Relaxed point defects in MnNb (Pm-3m)

Each is one defect in a periodic cell, named by the atoms that it adds and removes. Nearby atoms may have rearranged, and its site needn't be the most stable one. Unless it was free, the lattice is the bulk crystal's, which may come from another functional.

One Nb vacancy (Mn32Nb31, net moment 3.5 μB), relaxed in r2SCAN:
63
Lattice="6.102 -6.102 -6.102 6.102 6.102 -6.102 6.102 6.102 6.102" pbc="T T T"
Nb 10.676 1.517 -7.647
Mn 9.146 -0.008 -6.104
Mn 12.202 3.044 -6.11
Mn 9.144 3.052 -6.108
Nb 4.692 -4.629 -4.628
Nb 7.631 -1.584 -4.573
Nb 7.622 1.536 -4.581
Nb 10.67 1.526 -4.582
Nb 10.659 4.574 -4.585
Nb 13.724 4.568 -4.575
Nb 7.575 4.692 -4.628
Mn 6.092 -3.057 -3.056
Mn 6.1 -0.008 -3.058
Mn 9.149 0.003 -3.054
Mn 12.198 3.042 -3.05
Mn 6.096 3.052 -3.06
Mn 9.137 3.061 -3.066
Mn 9.147 6.092 -3.056
Mn 12.196 6.1 -3.058
Mn 15.256 6.096 -3.06
Mn 6.085 6.085 -3.026
Nb 7.631 7.631 -1.583
Nb 4.577 -1.537 -1.537
Nb 7.637 -1.529 -1.529
Nb 4.557 1.517 -1.528
Nb 7.622 1.526 -1.534
Nb 10.689 1.512 -1.515
Nb 4.565 4.565 -1.524
Nb 7.619 4.574 -1.545
Nb 10.667 4.577 -1.537
Nb 13.721 4.557 -1.528
Nb 10.675 7.637 -1.529
Nb 13.73 7.622 -1.534
Nb 1.473 1.473 -1.41
Mn 3.076 -0.017 -0.016
Mn 6.098 -0.003 -0.003
Mn 9.146 -0.001 -0.001
Mn 3.045 3.045 -0.01
Mn 6.094 3.044 -0.002
Mn 9.154 3.042 -0.006
Mn 12.187 3.076 -0.016
Mn 6.099 6.099 -0.003
Mn 9.146 6.1 -0.008
Mn 12.201 6.098 -0.003
Mn 9.149 9.149 0.003
Mn 12.203 9.146 -0.001
Mn 1.516 1.516 1.516
Nb 4.518 1.529 1.529
Nb 7.638 1.521 1.521
Nb 4.573 4.573 1.535
Nb 7.628 4.568 1.52
Nb 10.676 4.557 1.517
Nb 7.622 7.622 1.536
Nb 10.67 7.622 1.527
Nb 10.689 10.689 1.512
Mn 6.105 3.047 3.048
Mn 9.163 3.035 3.036
Mn 6.101 6.101 3.045
Mn 3.075 3.075 3.075
Mn 9.144 6.096 3.052
Mn 9.137 9.137 3.061
Nb 4.616 4.616 4.616
Nb 7.614 4.587 4.587

One Mn vacancy (Mn31Nb32), relaxed in r2SCAN:
63
Lattice="6.102 -6.102 -6.102 6.102 6.102 -6.102 6.102 6.102 6.102" pbc="T T T"
Mn 9.155 0 -9.155
Nb 7.629 -1.531 -7.629
Nb 7.629 1.531 -7.629
Nb 10.677 1.527 -7.633
Mn 6.102 -3.039 -6.102
Mn 6.102 0 -6.102
Mn 9.153 0 -6.102
Mn 6.102 3.039 -6.102
Mn 9.151 3.053 -6.102
Mn 12.204 3.051 -6.102
Nb 4.606 -4.606 -4.606
Nb 4.575 -1.531 -4.575
Nb 7.629 -1.531 -4.575
Nb 4.575 1.531 -4.575
Nb 7.629 1.531 -4.575
Nb 10.677 1.527 -4.571
Nb 4.606 4.606 -4.606
Nb 7.598 4.606 -4.606
Nb 10.673 4.575 -4.575
Nb 13.735 4.575 -4.575
Mn 3.051 -3.051 -3.051
Mn 6.102 -3.053 -3.053
Mn 6.102 0 -3.051
Mn 3.051 3.051 -3.051
Mn 6.102 3.053 -3.053
Mn 9.153 3.051 -3.051
Mn 9.151 6.102 -3.053
Mn 12.204 6.102 -3.051
Mn 3.049 0 -3.049
Mn 9.155 0 -3.049
Mn 12.204 3.049 -3.049
Mn 6.102 6.102 -3.039
Nb 1.496 -1.496 -1.496
Nb 4.571 -1.527 -1.527
Nb 7.633 -1.527 -1.527
Nb 1.496 1.496 -1.496
Nb 4.571 1.527 -1.527
Nb 7.633 1.527 -1.527
Nb 10.708 1.496 -1.496
Nb 4.575 4.575 -1.531
Nb 7.629 4.575 -1.531
Nb 10.677 4.571 -1.527
Nb 7.629 7.629 -1.531
Nb 10.677 7.633 -1.527
Mn 3.063 0 0
Mn 6.102 0 0
Mn 9.141 0 0
Mn 3.049 3.049 0
Mn 9.155 3.049 0
Mn 6.102 3.051 0
Mn 6.102 6.102 0
Mn 9.153 6.102 0
Mn 9.155 9.155 0
Nb 1.496 1.496 1.496
Nb 4.571 1.527 1.527
Nb 7.633 1.527 1.527
Nb 4.575 4.575 1.531
Nb 7.629 4.575 1.531
Nb 7.629 7.629 1.531
Mn 6.102 6.102 3.039
Mn 3.051 3.051 3.051
Mn 6.102 3.053 3.053
Nb 4.606 4.606 4.606
